Relaxed surfaces of Y6In3O (Cmc21)

Miller indices refer to the conventional cell with roughly a = 12.3 Å, b = 14.2 Å, c = 6.3 Å. A slab's termination, or an adsorbate's site, needn't be the most stable one. Unless it was free, the lattice is the bulk crystal's, which may come from another functional.

A (112) slab (48 In, 16 O and 96 Y atoms), relaxed in r2SCAN with the first 62 atoms held:
160
Lattice="18.6909 0 0 -2.8711 19.5253 0 0 0 27.0461" pbc="T T F"
In 7.095 0.05 11.364
In 16.441 0.05 11.364
In 0.815 9.792 11.371
In 10.16 9.792 11.371
Y 2.698 2.308 11.511
Y 12.043 2.308 11.511
Y -1.898 18.732 11.506
Y 7.448 18.732 11.506
Y 6.065 3.083 11.581
Y 15.411 3.083 11.581
Y 3.528 11.312 11.943
Y 12.874 11.312 11.943
In 3.726 5.342 11.99
In 13.072 5.342 11.99
In -1.079 7.701 12.088
In 8.266 7.701 12.088
In 2.748 14.734 12.118
In 12.094 14.734 12.118
O -0.184 17.408 12.172
O 9.162 17.408 12.172
Y 1.51 18.728 12.748
Y 10.856 18.728 12.748
Y 5.212 8.1 12.873
Y 14.558 8.1 12.873
Y 4.815 17.022 13.161
Y 14.16 17.022 13.161
Y 1.845 7.531 13.404
Y 11.19 7.531 13.404
In -1.792 12.932 13.642
In 7.554 12.932 13.642
O 6.658 3.265 13.675
O 16.004 3.265 13.675
Y -0.972 15.986 13.689
Y 8.373 15.986 13.689
Y 8.372 1.811 13.961
Y 17.718 1.811 13.961
Y 7.447 5.318 13.999
Y 16.792 5.318 13.999
Y 1.66 4.177 14.218
Y 11.005 4.177 14.218
In 2.25 1.057 14.367
In 11.596 1.057 14.367
In 5.66 10.84 14.36
In 15.005 10.84 14.36
Y -0.462 9.997 14.502
Y 8.883 9.997 14.502
Y 1.262 13.098 14.507
Y 10.607 13.098 14.507
Y 4.63 13.874 14.577
Y 13.975 13.874 14.577
Y 4.964 2.577 14.94
Y 14.309 2.577 14.94
In 2.291 16.133 14.987
In 11.636 16.133 14.987
In 4.184 5.999 15.114
In 13.529 5.999 15.114
In -2.515 18.491 15.084
In 6.831 18.491 15.084
O 1.252 8.673 15.168
O 10.597 8.673 15.168
Y 2.946 9.993 15.745
Y 12.291 9.993 15.745
O 6.66 1.298 7.807
O 16.005 1.298 7.807
In -1.583 11.059 8.088
In 7.763 11.059 8.088
Y -0.968 14.021 8.128
Y 8.377 14.021 8.128
Y 1.57 2.327 8.201
Y 10.916 2.327 8.201
Y 7.262 3.291 8.153
Y 16.607 3.291 8.153
Y 8.314 0 8.317
Y 17.659 0 8.317
Y 1.501 10.954 8.499
Y 10.846 10.954 8.499
In -0.659 18.809 8.514
In 8.686 18.809 8.514
Y 4.905 12.308 8.649
Y 14.25 12.308 8.649
In 5.444 9.122 8.822
In 14.79 9.122 8.822
Y -0.504 8.091 8.854
Y 8.841 8.091 8.854
Y 4.956 0.63 8.981
Y 14.302 0.63 8.981
In 2.222 13.97 8.999
In 11.567 13.97 8.999
In 4.169 3.916 9.128
In 13.514 3.916 9.128
In 6.78 16.592 9.095
In 16.126 16.592 9.095
O 1.096 6.73 9.185
O 10.441 6.73 9.185
Y 3.758 16.758 9.698
Y 13.104 16.758 9.698
Y 2.869 7.758 9.776
Y 12.215 7.758 9.776
Y 6.148 6.259 10.058
Y 15.493 6.259 10.058
Y 0.399 16.324 10.363
Y 9.744 16.324 10.363
Y 0.469 5.189 10.529
Y 9.815 5.189 10.529
In 9.007 2.191 10.702
In 18.352 2.191 10.702
O 5.206 12.207 10.763
O 14.552 12.207 10.763
Y 6.111 14.225 11.141
Y 15.456 14.225 11.141
Y 6.89 10.711 11.192
Y 16.236 10.711 11.192
Y 0.229 12.881 11.2
Y 9.575 12.881 11.2
Y 3.737 18.846 15.89
Y 13.082 18.846 15.89
Y 6.221 8.268 16.161
Y 15.567 8.268 16.161
In -0.42 4.305 16.609
In 8.925 4.305 16.609
Y 0.515 7.333 16.692
Y 9.86 7.333 16.692
O 5.324 13.988 16.714
O 14.67 13.988 16.714
Y 0.278 18.27 16.718
Y 9.623 18.27 16.718
Y 7.01 12.456 16.81
Y 16.356 12.456 16.81
Y 6.024 16.058 16.905
Y 15.369 16.058 16.905
Y 0.847 1.353 17.216
Y 10.192 1.353 17.216
In 7.098 2.12 17.322
In 16.444 2.12 17.322
In 0.786 11.788 17.293
In 10.131 11.788 17.293
Y 0.386 14.877 17.338
Y 9.732 14.877 17.338
Y 2.619 4.62 17.569
Y 11.965 4.62 17.569
Y 6.001 5.094 17.678
Y 15.347 5.094 17.678
Y 3.606 13.174 17.83
Y 12.951 13.174 17.83
O 2.554 0.331 18.036
O 11.9 0.331 18.036
In 3.706 7.511 18.045
In 13.052 7.511 18.045
In 2.932 16.515 18.02
In 12.278 16.515 18.02
In -1.087 9.673 18.066
In 8.259 9.673 18.066
Y 4.202 1.574 18.454
Y 13.548 1.574 18.454
Y 5.269 10.118 18.93
Y 14.614 10.118 18.93
Y 4.181 19.111 19.125
Y 13.527 19.111 19.125
Y 1.87 9.688 19.248
Y 11.215 9.688 19.248

A (041) slab (48 In, 16 O and 96 Y atoms, net moment 3.2 μB), relaxed in r2SCAN with the first 74 atoms held:
160
Lattice="12.1591 0 0 0 29.0453 0 0 0 26.4822" pbc="T T F"
In 0 4.257 10.885
In 6.08 18.78 10.885
In 4.624 6.964 10.99
In 7.535 6.964 10.99
Y 0 9.209 10.95
In 1.456 21.486 10.99
In 10.703 21.486 10.99
Y 6.08 23.731 10.95
O 6.08 10.564 11.062
O 0 25.087 11.062
Y 6.08 0.093 11.403
Y 0 14.615 11.403
In 0 1.199 11.907
In 6.08 15.722 11.907
Y 2.731 2.935 12.063
Y 9.428 2.935 12.063
Y 6.08 4.109 12.091
Y 4.171 10.006 12.058
Y 7.988 10.006 12.058
Y 3.349 17.458 12.063
Y 8.81 17.458 12.063
Y 0 18.632 12.091
Y 1.908 24.529 12.058
Y 10.251 24.529 12.058
Y 3.349 14.026 12.419
Y 8.81 14.026 12.419
Y 2.731 28.549 12.419
Y 9.428 28.549 12.419
Y 1.908 6.67 12.584
Y 10.251 6.67 12.584
O 0 7.811 12.628
In 1.456 11.519 12.64
In 10.703 11.519 12.64
Y 4.171 21.193 12.584
Y 7.988 21.193 12.584
O 6.08 22.334 12.628
In 4.624 26.041 12.64
In 7.535 26.041 12.64
Y 6.08 7.198 13.842
Y 0 21.721 13.842
Y 0 3.682 14.047
In 6.08 13.253 13.981
Y 6.08 18.205 14.047
In 0 27.775 13.981
In 4.624 1.437 14.086
In 7.535 1.437 14.086
In 1.456 15.959 14.086
In 10.703 15.959 14.086
O 6.08 5.037 14.158
O 0 19.56 14.158
Y 0 9.089 14.499
Y 6.08 23.611 14.499
In 6.08 10.195 15.003
In 0 24.717 15.003
Y 4.171 4.479 15.154
Y 7.988 4.479 15.154
Y 3.349 11.931 15.159
Y 8.81 11.931 15.159
Y 0 13.105 15.187
Y 1.908 19.002 15.154
Y 10.251 19.002 15.154
Y 2.731 26.453 15.159
Y 9.428 26.453 15.159
Y 6.08 27.627 15.187
Y 3.349 8.499 15.515
Y 8.81 8.499 15.515
Y 2.731 23.022 15.515
Y 9.428 23.022 15.515
Y 1.908 1.143 15.68
Y 10.251 1.143 15.68
O 0 2.284 15.724
Y 4.171 15.666 15.68
Y 7.988 15.666 15.68
O 6.08 16.807 15.724
Y -0.001 3.694 7.722
Y 6.08 18.217 7.722
Y 6.083 0.344 7.895
Y 12.156 14.867 7.895
In 12.152 9.93 7.998
In 6.086 24.453 7.998
O 12.155 1.627 8.102
In 4.492 12.181 8.1
In 7.658 12.189 8.095
O 6.084 16.149 8.102
In 1.587 26.704 8.1
In 10.581 26.711 8.095
Y 6.079 5.54 8.549
Y 0.001 20.063 8.549
In 0.001 6.804 8.749
Y 9.35 8.545 8.732
In 6.079 21.326 8.749
Y 8.889 23.068 8.732
Y 2.811 8.54 8.769
Y 3.269 23.063 8.769
Y 1.841 0.892 8.984
Y 10.311 0.893 8.987
Y 4.238 15.414 8.984
Y 7.927 15.416 8.987
Y 6.074 9.488 9.139
Y 0.005 24.011 9.139
Y 2.701 5.025 9.34
Y 9.46 5.027 9.346
Y 3.379 19.548 9.34
Y 8.778 19.549 9.346
In 4.561 2.508 9.447
O 12.154 13.411 9.385
In 1.519 17.03 9.447
O 6.085 27.934 9.385
In 7.594 2.51 9.454
In 10.644 17.033 9.454
Y 1.84 12.104 9.555
Y 10.311 12.096 9.554
Y 4.24 26.627 9.555
Y 7.927 26.618 9.554
Y 6.082 12.708 10.789
Y 12.157 27.23 10.789
In 1.458 5.992 15.725
In 10.7 5.991 15.728
In 4.622 20.515 15.725
In 7.538 20.514 15.728
Y 6.081 1.697 16.849
Y 12.158 16.219 16.849
In 6.083 7.529 17.121
In 12.156 22.051 17.121
In 1.424 10.577 17.162
In 10.734 10.576 17.165
In 4.655 25.099 17.162
In 7.505 25.098 17.165
Y 6.08 12.697 17.335
O 12.157 14.062 17.281
Y 0 27.219 17.335
O 6.081 28.585 17.281
Y 0.004 3.564 17.6
Y 6.076 18.086 17.6
Y 0.004 7.841 17.909
Y 6.076 22.363 17.909
Y 2.042 13.62 17.986
Y 10.113 13.619 17.985
Y 4.037 28.142 17.986
Y 8.126 28.142 17.985
In 6.081 4.586 18.059
In 12.157 19.109 18.059
Y 3.374 6.291 18.238
Y 8.79 6.294 18.243
Y 2.706 20.813 18.238
Y 9.448 20.816 18.243
Y 4.244 9.967 18.394
Y 7.914 9.968 18.395
Y 1.836 24.49 18.394
Y 10.324 24.491 18.395
Y 3.506 2.845 18.69
Y 8.655 2.847 18.695
O 6.079 10.971 18.683
Y 2.573 17.368 18.69
Y 9.584 17.369 18.695
O 0.001 25.494 18.683
In 1.413 0.64 18.844
In 10.75 0.643 18.845
In 4.667 15.163 18.844
In 7.489 15.166 18.845

A (110) slab (24 In, 8 O and 48 Y atoms), relaxed in r2SCAN:
80
Lattice="6.335 0 0 0 18.6909 0 0 0 33.7904" pbc="T T F"
In 1.327 0.562 7.978
In 1.327 9.907 7.978
Y 6.127 7.137 8.793
Y 6.127 16.482 8.793
Y 1.124 3.402 9.387
Y 1.124 12.747 9.387
Y 4.176 1.166 9.545
In 2.987 7.427 9.545
Y 4.176 10.511 9.545
In 2.987 16.773 9.545
O 6.316 5.226 9.838
O 6.316 14.572 9.838
Y 4.308 4.692 10.535
Y 4.308 14.038 10.535
Y 0.947 0.12 10.899
Y 0.947 9.466 10.899
Y 1.067 6.008 11.829
Y 1.067 15.354 11.829
In 2.53 2.64 12.177
In 2.53 11.986 12.177
In 5.591 2.332 12.398
In 5.591 11.677 12.398
Y 4.199 8.335 12.665
Y 4.199 17.681 12.665
Y 4.161 4.846 13.913
Y 4.161 14.191 13.913
Y 1.281 0.435 14.196
Y 1.281 9.78 14.196
O 3.339 9.161 14.583
O 3.339 18.506 14.583
In 0.087 6.871 14.671
In 0.087 16.217 14.671
Y 0.986 3.793 14.758
Y 0.986 13.139 14.758
Y 4.313 1.525 15.624
Y 4.313 10.87 15.624
Y 3.164 7.456 16.054
Y 3.164 16.801 16.054
In 3.236 4.244 16.872
In 0.068 8.704 16.918
In 3.236 13.59 16.872
In 0.068 18.05 16.918
Y 6.331 5.493 17.737
Y 6.331 14.838 17.737
Y 1.146 2.078 18.166
Y 1.146 11.424 18.166
Y 4.153 9.156 19.032
Y 4.153 18.501 19.032
In 3.255 6.077 19.12
In 3.255 15.423 19.12
O 0.171 3.788 19.207
O 0.171 13.133 19.207
Y 4.448 3.168 19.594
Y 4.448 12.514 19.594
Y 0.993 8.103 19.877
Y 0.993 17.449 19.877
Y 1.032 4.614 21.125
Y 1.032 13.959 21.125
In 2.423 1.271 21.392
In 2.423 10.617 21.392
In 5.698 0.963 21.614
In 5.698 10.308 21.614
Y 4.234 6.94 21.961
Y 4.234 16.286 21.961
Y 4.114 3.483 22.892
Y 4.114 12.828 22.892
Y 1.14 8.257 23.255
Y 1.14 17.602 23.255
O 3.149 7.722 23.953
O 3.149 17.068 23.953
Y 1.009 2.437 24.245
In 6.154 5.521 24.245
Y 1.009 11.783 24.245
In 6.154 14.867 24.245
Y 4.291 0.201 24.404
Y 4.291 9.547 24.404
Y 2.96 5.812 24.998
Y 2.96 15.157 24.998
In 4.494 3.042 25.812
In 4.494 12.387 25.812

A (021) slab (36 In, 12 O and 72 Y atoms), relaxed in r2SCAN with the first 40 atoms held:
120
Lattice="12.1591 0 0 0 19.0273 0 0 0 28.7753" pbc="T T F"
In 6.08 7.086 12.376
In 0 16.6 12.376
O 0 1.5 12.868
O 6.08 11.014 12.868
Y 1.908 0.407 13.197
Y 10.251 0.407 13.197
Y 4.171 9.921 13.197
Y 7.988 9.921 13.197
Y 0 7.339 13.565
Y 6.08 16.852 13.565
Y 3.349 6.219 13.921
Y 8.81 6.219 13.921
Y 2.731 15.733 13.921
Y 9.428 15.733 13.921
Y 6.08 1.316 14.216
Y 0 3.317 14.222
Y 0 10.829 14.216
Y 6.08 12.831 14.222
In 6.08 4.527 14.338
In 0 14.041 14.338
O 0 8.889 15.217
O 6.08 18.403 15.217
Y 3.349 3.091 15.374
Y 8.81 3.091 15.374
Y 2.731 12.604 15.374
Y 9.428 12.604 15.374
Y 6.08 7.571 15.553
Y 0 17.085 15.553
In 1.456 5.461 16.321
In 10.703 5.461 16.321
Y 1.908 8.686 16.341
Y 10.251 8.686 16.341
In 4.624 14.975 16.321
In 7.535 14.975 16.321
Y 4.171 18.199 16.341
Y 7.988 18.199 16.341
In 1.456 0.791 16.399
In 10.703 0.791 16.399
In 4.624 10.305 16.399
In 7.535 10.305 16.399
In 0 1.971 7.772
In 6.08 11.484 7.772
O 0 5.638 8.272
O 6.08 15.152 8.272
Y 1.822 4.528 8.58
Y 10.337 4.528 8.58
Y 4.258 14.042 8.58
Y 7.901 14.042 8.58
Y 2.742 0.869 9.044
Y 9.418 0.869 9.044
Y 3.338 10.382 9.044
Y 8.821 10.382 9.044
Y 6.08 1.832 9.184
Y 0 11.346 9.184
Y 6.08 5.495 9.389
Y 0 15.009 9.389
Y 0 7.39 9.527
Y 6.08 16.904 9.527
In 6.08 8.767 9.611
In 0 18.281 9.611
O 6.08 3.627 10.484
O 0 13.14 10.484
Y 3.372 7.255 10.653
Y 8.787 7.255 10.653
Y 2.707 16.769 10.653
Y 9.452 16.769 10.653
Y 0 2.264 10.818
Y 6.08 11.778 10.818
In 4.585 0.149 11.571
In 7.574 0.149 11.571
Y 4.128 3.438 11.572
Y 8.031 3.438 11.572
In 1.494 9.663 11.571
In 10.665 9.663 11.571
Y 1.951 12.951 11.572
Y 10.208 12.951 11.572
In 1.442 5.03 11.724
In 10.717 5.03 11.724
In 4.638 14.543 11.724
In 7.521 14.543 11.724
In 6.08 2.773 17.151
In 0 12.287 17.151
O 6.08 6.804 17.591
O 0 16.317 17.591
Y 4.214 5.635 17.915
Y 7.945 5.635 17.915
Y 1.866 15.148 17.915
Y 10.293 15.148 17.915
Y 0 3.136 18.168
Y 6.08 12.649 18.168
Y 3.38 1.918 18.646
Y 8.779 1.918 18.646
Y 2.699 11.431 18.646
Y 9.46 11.431 18.646
Y 0 6.651 18.871
Y 6.08 16.165 18.871
Y 6.08 8.567 19.038
Y 0 18.081 19.038
In 6.08 0.238 19.196
In 0 9.751 19.196
O 0 4.71 19.897
O 6.08 14.224 19.897
Y 6.08 3.301 20.442
Y 0 12.815 20.442
Y 2.609 8.383 20.496
Y 9.55 8.383 20.496
Y 3.47 17.897 20.496
Y 8.689 17.897 20.496
Y 1.991 4.444 20.76
Y 10.168 4.444 20.76
Y 4.089 13.958 20.76
Y 8.07 13.958 20.76
In 1.435 1.324 20.878
In 10.724 1.324 20.878
In 4.644 10.838 20.878
In 7.515 10.838 20.878
In 4.653 6.097 21.005
In 7.506 6.097 21.005
In 1.426 15.61 21.005
In 10.733 15.61 21.005

A (101) slab (24 In, 8 O and 48 Y atoms, net moment 4.6 μB), relaxed in r2SCAN with the first 32 atoms held:
80
Lattice="13.7104 0 0 0 14.1953 0 0 0 25.9183" pbc="T T F"
Y 10.64 2.779 10.841
Y 3.784 4.319 10.841
Y 5.548 10.061 11.586
Y 12.403 11.232 11.586
Y 13.208 0.683 11.821
Y 6.353 6.414 11.821
In 3.267 7.399 11.835
In 10.122 13.894 11.835
In 8.434 8.814 11.923
In 1.579 12.479 11.923
Y 0.046 7.781 12.107
Y 6.901 13.512 12.107
Y 2.934 1.282 12.472
Y 9.79 5.816 12.472
Y 7.555 2.963 12.632
Y 0.7 4.135 12.632
O 2.842 3.538 12.65
O 9.697 3.559 12.65
In 11.017 8.814 13.268
In 4.161 12.479 13.268
Y 2.321 9.876 13.65
Y 9.176 11.417 13.65
Y 10.94 2.963 14.395
Y 4.085 4.135 14.395
In 8.658 0.301 14.644
In 1.803 6.796 14.644
Y 4.889 7.781 14.63
Y 11.744 13.512 14.63
In 0.116 1.716 14.732
In 6.971 5.382 14.732
Y 5.437 0.683 14.916
Y 12.293 6.414 14.916
Y 4.597 9.725 7.972
Y 11.452 11.568 7.972
In 0.146 9.556 8.081
In 7.001 11.737 8.081
Y 7.743 8.128 8.897
Y 0.888 13.165 8.897
In 11.683 0.291 9.049
In 4.828 6.807 9.049
Y 8.335 0.383 9.091
Y 0.094 2.877 9.121
Y 6.949 4.221 9.121
Y 1.479 6.714 9.091
In 2.795 1.468 9.3
In 9.65 5.63 9.3
Y 11.268 8.457 9.765
O 4.215 10.597 9.843
O 11.071 10.696 9.843
Y 4.413 12.836 9.765
Y 2.125 9.99 10.258
Y 8.98 11.303 10.258
In 5.587 1.665 10.403
In 12.443 5.433 10.403
Y 8.356 8.379 15.199
Y 1.501 12.914 15.199
Y 12.906 9.996 15.426
Y 6.051 11.297 15.426
O 8.179 10.639 15.452
O 1.324 10.654 15.452
In 2.71 1.58 16.078
In 9.565 5.518 16.078
Y 7.846 2.885 16.697
Y 0.991 4.213 16.697
Y 2.358 10.069 17.232
Y 9.213 11.224 17.232
In 0.271 7.454 17.371
In 7.126 13.839 17.371
Y 10.137 0.432 17.518
Y 3.281 6.665 17.518
In 5.376 9.067 17.476
In 12.231 12.226 17.476
Y 10.914 7.923 17.712
Y 4.059 13.37 17.712
Y 13.666 0.99 17.751
Y 6.811 6.108 17.751
Y 4.652 3.283 17.865
Y 11.507 3.815 17.865
O 13.479 3.1 18.098
O 6.624 3.997 18.098

A (111) slab (24 In, 8 O and 48 Y atoms), relaxed in r2SCAN with the first 34 atoms held:
80
Lattice="13.7104 0 0 2.9272 15.2667 0 0 0 25.3168" pbc="T T F"
Y 7.555 4.769 10.803
Y 15.874 12.403 10.803
O 2.842 5.297 11.032
O 9.697 5.317 11.04
O 11.161 12.931 11.032
O 4.306 12.95 11.04
Y 14.41 5.859 11.234
Y 9.019 13.492 11.234
Y 11.744 0.643 11.32
Y 6.353 8.277 11.32
In 8.658 1.554 11.695
Y 9.79 7.481 11.705
In 3.267 9.187 11.695
Y 4.398 15.114 11.705
Y 5.437 1.809 12.088
Y 13.756 9.442 12.088
In 13.826 2.837 12.297
In 8.434 10.47 12.297
Y 10.94 4.12 12.443
Y 5.548 11.754 12.443
Y 4.085 5.21 12.874
Y 12.403 12.843 12.874
In 2.698 2.342 13.548
In 11.017 9.975 13.548
In 6.971 6.245 13.646
In 15.29 13.878 13.646
In 1.803 7.593 14.085
In 10.122 15.226 14.085
Y 12.293 7.138 14.197
Y 6.901 14.771 14.197
Y 7.712 3.189 14.295
Y 2.321 10.822 14.295
Y 10.281 0.88 14.435
Y 4.889 8.514 14.435
Y 6.926 7.119 8.075
Y 15.245 14.753 8.075
In 1.348 0.731 8.586
In 5.457 4.334 8.62
In 9.667 8.365 8.586
In 13.776 11.967 8.62
Y 6.912 1.642 8.897
In 10.19 2.038 8.865
Y 15.231 9.276 8.897
In 4.798 9.671 8.865
Y 10.315 5.265 8.971
Y 4.924 12.899 8.971
Y 13.199 3.119 9.181
Y 7.807 10.752 9.181
Y 3.75 6.695 9.635
Y 12.069 14.328 9.635
In 4.091 0.006 9.732
In 12.41 7.639 9.732
Y 2.862 3.178 10.223
Y 11.181 10.811 10.223
In 9.611 5.748 14.86
In 4.219 13.381 14.86
Y 0.897 4.58 15.01
Y 9.215 12.214 15.01
Y 13.771 1.194 15.272
Y 8.379 8.827 15.272
Y 4.682 2.75 15.929
Y 13.001 10.383 15.929
O 13.435 3.163 16.04
O 8.043 10.796 16.04
O 6.796 3.319 16.4
O 15.115 10.952 16.4
Y 11.459 3.694 16.498
Y 6.068 11.327 16.498
Y 6.999 5.539 16.74
Y 3.419 6.2 16.658
Y 15.318 13.172 16.74
Y 11.738 13.833 16.658
In 14.036 7.267 16.917
In 8.644 14.9 16.917
Y 8.102 1.849 17.34
Y 2.71 9.483 17.34
In 11.052 0.67 17.431
Y 10.899 7.152 17.362
In 5.66 8.303 17.431
Y 5.508 14.785 17.362

A (311) slab (48 In, 16 O and 96 Y atoms, net moment 0.6 μB), relaxed in r2SCAN with the first 58 atoms held:
160
Lattice="15.5448 0 0 -7.7453 21.1908 0 0 0 28.5777" pbc="T T F"
Y -1.405 5.154 11.982
Y 2.495 15.749 11.982
In 11.346 3.422 12.546
In -0.299 14.017 12.546
O 0.574 6.057 12.615
O 8.366 6.064 12.62
In -2.356 8.607 12.624
O -3.279 16.659 12.62
O 4.474 16.652 12.615
In 1.544 19.202 12.624
Y 6.7 1.774 12.949
Y 10.6 12.37 12.949
In 4.474 6.658 13.036
Y 10.508 6.667 13.043
Y -1.137 17.263 13.043
In 8.374 17.253 13.036
Y 13.224 0.963 13.135
Y 1.579 11.559 13.135
In 8.764 9.831 13.481
In -2.881 20.426 13.481
Y 4.161 3.687 14.289
Y 8.061 14.282 14.289
Y 7.425 5.498 14.553
In 2.633 8.826 14.555
Y -4.22 16.093 14.553
In 6.533 19.421 14.555
Y 0.943 1.83 14.747
Y 5.902 9.016 14.688
Y 4.843 12.426 14.747
Y -5.743 19.611 14.688
Y 0.722 5.889 14.827
Y 4.622 16.484 14.827
Y 9.785 2.221 15.021
In -2.356 6.936 15.009
Y -0.463 9.53 15.048
Y -1.86 12.817 15.021
In 1.544 17.532 15.009
Y 3.436 20.125 15.048
Y 13.182 3.788 15.115
Y 1.537 14.384 15.115
Y 11.558 9.892 15.302
Y -0.087 20.487 15.302
O 1.884 0.207 15.939
O 9.637 0.2 15.934
In 6.708 2.75 15.944
In 8.764 8.16 15.866
O -2.008 10.795 15.934
O 5.784 10.802 15.939
In 10.607 13.345 15.944
In -2.881 18.755 15.866
Y 4.118 6.512 16.268
Y 8.018 17.108 16.268
Y 4.027 0.81 16.362
In 13.537 0.801 16.356
In 1.892 11.396 16.356
Y 7.926 11.405 16.362
Y 10.643 5.701 16.455
Y -1.002 16.297 16.455
Y 13.158 4.815 7.72
Y -0.497 10.12 7.994
In -3.645 10.164 8.111
In 0.193 20.495 8.103
Y 3.335 20.689 8.071
Y 4.831 0.365 8.179
Y 8.699 10.961 8.159
Y 9.873 2.949 8.317
Y -2.007 13.492 8.345
Y 6.718 5.001 8.409
Y -4.956 15.65 8.409
Y 0.912 6.674 8.515
Y 9.707 7.056 8.494
In 6.814 8.491 8.544
Y 4.948 17.288 8.497
Y -2.063 17.672 8.577
In -4.884 19.144 8.578
Y 3.349 3.663 8.69
Y 7.253 14.24 8.667
Y 1.12 0.686 8.813
Y 5.007 11.278 8.826
O -0.598 11.999 9.039
O 3.197 1.487 9.091
O 7.077 12.072 9.103
In 0.119 3.751 9.166
In 4.031 14.421 9.188
O 10.934 1.282 9.261
In 2.245 9.635 9.329
In 6.174 20.173 9.263
Y -2.332 7.694 9.614
Y 1.611 18.07 9.59
In 7.088 1.947 9.688
Y 4.162 7.03 9.662
In 10.862 12.608 9.709
Y 8.099 17.594 9.688
Y 1.367 12.736 9.831
Y 12.986 2.019 9.862
In -0.276 15.628 10.108
In 11.423 5.091 10.184
Y 10.52 9.577 10.908
Y -1.092 20.132 10.917
Y -1.64 11.304 11.136
Y 9.964 0.706 11.237
In 5.266 4.232 11.245
Y 8.51 4.296 11.323
In 9.148 14.83 11.26
Y -3.148 14.885 11.327
Y 3.414 1.149 11.394
Y 7.303 11.768 11.399
Y 7.344 7.625 11.482
Y -4.296 18.231 11.495
In 0.297 2.223 11.7
Y 2.114 4.851 11.671
In 4.173 12.822 11.696
Y 5.999 15.452 11.656
Y 4.63 18.689 11.724
Y 8.1 20.257 11.748
Y 0.74 8.117 11.756
Y 4.224 9.664 11.767
In 2.287 3.91 16.748
In 6.169 14.488 16.745
Y 1.672 8.467 17.547
Y 5.597 19.097 17.558
Y 4.843 10.327 17.817
In 0.03 13.566 17.752
Y -6.83 20.962 17.837
In 11.654 2.961 17.946
Y -0.61 3.238 18.04
Y 9.821 0.153 18.092
Y -1.745 6.559 18.145
Y -1.782 10.869 18.124
Y 3.227 13.787 18.162
Y 2.117 17.125 18.174
In 6.697 1.011 18.369
Y 7.24 6.883 18.389
In 10.57 11.613 18.36
Y -4.392 17.473 18.404
Y 8.555 3.612 18.597
Y 5.053 3.959 18.563
Y 10.638 8.544 18.566
Y -3.1 14.203 18.6
Y 8.946 14.561 18.582
Y -1.021 19.119 18.591
O 6.932 4.871 19.062
O -0.487 5.086 19.052
O -4.727 15.473 19.077
O 3.416 15.682 19.057
In 4.243 7.633 19.194
In 8.179 18.205 19.158
In 2.217 2.358 19.278
In 6.108 12.941 19.273
Y 1.509 5.636 19.418
Y 5.42 16.231 19.377
Y 13.158 0.595 19.533
In 10.882 5.605 19.483
Y 1.784 10.94 19.604
In -0.785 16.151 19.586
Y 7.906 10.504 19.732
Y -3.715 21.11 19.735
In -0.401 8.755 19.827
In 3.573 19.273 19.801
Y -0.406 13.278 20.735

A (131) slab (36 In, 12 O and 72 Y atoms), relaxed in r2SCAN with the first 46 atoms held:
120
Lattice="13.7104 0 0 -4.9289 22.036 0 0 0 26.0632" pbc="T T F"
Y 1.471 10.478 11.024
Y -0.994 21.496 11.024
Y 5.399 3.26 11.175
Y 2.934 14.278 11.175
Y -0.606 5.472 11.269
Y -3.071 16.49 11.269
In 11.123 0.967 11.824
In 8.658 11.985 11.824
In -1.348 8.47 12.147
In -3.812 19.488 12.147
Y 7.902 1.006 12.291
Y 5.437 12.024 12.291
Y 6.249 6.464 12.447
Y 3.784 17.482 12.447
Y 10.02 4.221 12.563
Y 7.555 15.239 12.563
In 2.58 1.812 12.963
O 5.306 4.578 13.015
O 12.162 4.591 13.031
In 1.234 7.441 13.014
In 0.116 12.83 12.963
O 2.842 15.596 13.015
O 9.697 15.609 13.031
In -1.23 18.459 13.014
Y 3.974 8.995 13.056
Y 1.509 20.013 13.056
In 7.195 9.449 13.173
In 4.73 20.467 13.173
Y 3.164 4.976 13.459
Y 0.7 15.994 13.459
Y -0.306 2.873 13.699
Y -2.771 13.891 13.699
In 5.162 0.783 13.829
In 2.698 11.801 13.829
Y 10.281 10.093 13.917
Y 7.816 21.111 13.917
Y 6.549 3.627 14.595
Y 12.254 6.181 14.643
Y 4.085 14.645 14.595
Y 9.79 17.199 14.643
Y 8.817 7.064 14.681
Y 6.353 18.082 14.681
Y 0.007 9.981 14.794
Y -2.457 20.999 14.794
Y 10.177 1.175 14.888
Y 7.712 12.193 14.888
Y 2.615 9.688 7.804
Y 0.151 20.706 7.804
In 0.261 5.602 8.305
In -2.203 16.62 8.305
In 3.921 1.48 8.598
Y 10.842 5.381 8.603
In 1.457 12.498 8.598
Y 8.378 16.399 8.603
Y 9.235 10.77 8.822
Y 6.77 21.788 8.822
Y -0.792 8.494 9.079
Y -3.256 19.512 9.079
O 1.409 8.89 9.311
O -1.055 19.908 9.311
Y 9.303 2.316 9.437
Y 6.838 13.334 9.437
In 12.539 2.826 9.523
In 5.193 6.029 9.473
O 8.207 9.09 9.494
In 10.074 13.844 9.523
In 2.728 17.047 9.473
O 5.743 20.108 9.494
In 6.636 0.544 9.56
In 4.171 11.562 9.56
Y 6.121 9.165 9.925
Y 3.657 20.183 9.925
Y 2.054 3.49 10.021
Y -0.41 14.508 10.021
In 8.038 5.114 10.178
Y 2.472 7.098 10.179
In 5.573 16.132 10.178
Y 0.008 18.116 10.179
Y 9.476 7.983 10.872
Y 7.011 19.001 10.872
Y 0.515 0.387 10.987
Y -1.949 11.405 10.987
In 5.682 7.576 15.529
In 3.217 18.594 15.529
In 9.471 4.272 15.59
In 7.006 15.29 15.59
Y 3.23 2.227 15.962
Y 2.577 7.73 16.027
Y 0.765 13.245 15.962
Y 0.112 18.748 16.027
Y 4.546 10.959 16.175
Y 2.082 21.977 16.175
O 2.324 0.315 16.634
In 10.964 8.662 16.575
O -0.14 11.333 16.634
In 8.499 19.68 16.575
In 11.98 3.185 16.687
In 4.214 5.06 16.745
In 9.516 14.203 16.687
In 1.75 16.078 16.745
O 9.155 0.337 16.796
Y 0.163 0.734 16.809
O 6.69 11.355 16.796
Y -2.302 11.752 16.809
Y 7.91 9.503 16.883
Y 5.445 20.521 16.883
Y 0.969 4.676 16.979
Y -1.496 15.694 16.979
In -0.177 7.602 17.401
In -2.642 18.62 17.401
Y 7.264 5.633 17.557
Y 4.799 16.651 17.557
Y 9.039 2.297 17.93
Y 10.843 5.867 17.907
Y 6.574 13.315 17.93
Y 8.379 16.885 17.907
Y 1.256 10.431 17.966
Y -1.208 21.449 17.966
Y 5.64 2.649 18.197
Y 3.175 13.667 18.197
